Relaxed crystal structures

Ba2ScGaSnO3 (P4/nmm), relaxed in r2SCAN:
{"group": "P4/nmm", "origin": 2, "cell": {"a": 4.258, "c": 17.554}, "sites": [["Ga", "2a", 0.75, 0.25, 0], ["Sn", "2c", 0.25, 0.25, 0.0978], ["Ba", "2c", 0.75, 0.75, 0.2074], ["Ba", "2c", 0.75, 0.75, 0.4186], ["Sc", "2c", 0.25, 0.25, 0.3211], ["O", "4f", 0.75, 0.25, 0.3044], ["O", "2c", 0.25, 0.25, 0.4325]]}

Ba2ZnHfSnO3 (P4/nmm), relaxed in r2SCAN:
{"group": "P4/nmm", "origin": 2, "cell": {"a": 4.315, "c": 16.468}, "sites": [["Zn", "2a", 0.75, 0.25, 0], ["Sn", "2c", 0.25, 0.25, 0.0996], ["Ba", "2c", 0.75, 0.75, 0.1802], ["Ba", "2c", 0.75, 0.75, 0.4141], ["Hf", "2c", 0.25, 0.25, 0.3045], ["O", "4f", 0.75, 0.25, 0.3027], ["O", "2c", 0.25, 0.25, 0.4258]]}

Ba2ScInSnO3 (P4/nmm), relaxed in r2SCAN:
{"group": "P4/nmm", "origin": 2, "cell": {"a": 4.335, "c": 17.677}, "sites": [["In", "2a", 0.75, 0.25, 0], ["Sn", "2c", 0.25, 0.25, 0.1096], ["Ba", "2c", 0.75, 0.75, 0.2131], ["Ba", "2c", 0.75, 0.75, 0.4194], ["Sc", "2c", 0.25, 0.25, 0.3243], ["O", "4f", 0.75, 0.25, 0.3085], ["O", "2c", 0.25, 0.25, 0.434]]}

Ba2LuGaSnO3 (P4/nmm), relaxed in r2SCAN:
{"group": "P4/nmm", "origin": 2, "cell": {"a": 4.366, "c": 17.459}, "sites": [["Ga", "2a", 0.75, 0.25, 0], ["Sn", "2c", 0.25, 0.25, 0.0974], ["Ba", "2c", 0.75, 0.75, 0.2041], ["Ba", "2c", 0.75, 0.75, 0.4193], ["Lu", "2c", 0.25, 0.25, 0.3166], ["O", "4f", 0.75, 0.25, 0.2991], ["O", "2c", 0.25, 0.25, 0.4357]]}

BaSrScGaSnO3 (P4/nmm), relaxed in r2SCAN:
{"group": "P4/nmm", "origin": 2, "cell": {"a": 4.203, "c": 17.145}, "sites": [["Ga", "2a", 0.75, 0.25, 0], ["Sn", "2c", 0.25, 0.25, 0.1021], ["Sr", "2c", 0.75, 0.75, 0.2095], ["Ba", "2c", 0.75, 0.75, 0.4177], ["Sc", "2c", 0.25, 0.25, 0.3138], ["O", "4f", 0.75, 0.25, 0.297], ["O", "2c", 0.25, 0.25, 0.4296]]}

BaSrScGaSnO3 (P4/nmm), relaxed in PBEsol:
{"group": "P4/nmm", "origin": 2, "cell": {"a": 4.174, "c": 16.939}, "sites": [["Ga", "2a", 0.75, 0.25, 0], ["Sn", "2c", 0.25, 0.25, 0.104], ["Sr", "2c", 0.75, 0.75, 0.2091], ["Ba", "2c", 0.75, 0.75, 0.4175], ["Sc", "2c", 0.25, 0.25, 0.3133], ["O", "4f", 0.75, 0.25, 0.2966], ["O", "2c", 0.25, 0.25, 0.4302]]}

Ba2GaSnTaON2 (P4/nmm), relaxed in r2SCAN:
{"group": "P4/nmm", "origin": 2, "cell": {"a": 4.198, "c": 18.043}, "sites": [["Ga", "2a", 0.75, 0.25, 0], ["Sn", "2c", 0.25, 0.25, 0.0968], ["Ba", "2c", 0.75, 0.75, 0.2081], ["Ba", "2c", 0.75, 0.75, 0.4167], ["Ta", "2c", 0.25, 0.25, 0.3229], ["N", "4f", 0.75, 0.25, 0.308], ["O", "2c", 0.25, 0.25, 0.4279]]}

BaCaScGaSnO3 (P4/nmm), relaxed in r2SCAN:
{"group": "P4/nmm", "origin": 2, "cell": {"a": 4.154, "c": 16.832}, "sites": [["Ga", "2a", 0.75, 0.25, 0], ["Sn", "2c", 0.25, 0.25, 0.1053], ["Ca", "2c", 0.75, 0.75, 0.2123], ["Ba", "2c", 0.75, 0.75, 0.4171], ["Sc", "2c", 0.25, 0.25, 0.3069], ["O", "4f", 0.75, 0.25, 0.2907], ["O", "2c", 0.25, 0.25, 0.427]]}

BaSrScGaSnO3 (P4/nmm), relaxed in r2SCAN:
{"group": "P4/nmm", "origin": 2, "cell": {"a": 4.216, "c": 17.329}, "sites": [["Ga", "2a", 0.75, 0.25, 0], ["Sn", "2c", 0.25, 0.25, 0.1001], ["Ba", "2c", 0.75, 0.75, 0.2132], ["Sr", "2c", 0.75, 0.75, 0.4208], ["Sc", "2c", 0.25, 0.25, 0.3305], ["O", "4f", 0.75, 0.25, 0.3132], ["O", "2c", 0.25, 0.25, 0.4418]]}

BaSrScGaSnO3 (Pbcm), relaxed in r2SCAN:
{"group": "Pbcm", "cell": {"a": 17.232, "b": 5.996, "c": 5.966}, "sites": [["Ga", "4c", -0.0005, 0.25, 0], ["Sn", "4d", 0.1004, 0.4986, 0.25], ["Ba", "4d", 0.2133, -0.0005, 0.25], ["Sr", "4d", 0.4214, 0.9778, 0.25], ["Sc", "4d", 0.3312, 0.5005, 0.25], ["O", "4c", 0.3191, 0.25, 0], ["O", "4c", 0.6913, 0.25, 0], ["O", "4d", 0.4421, 0.55, 0.25]]}
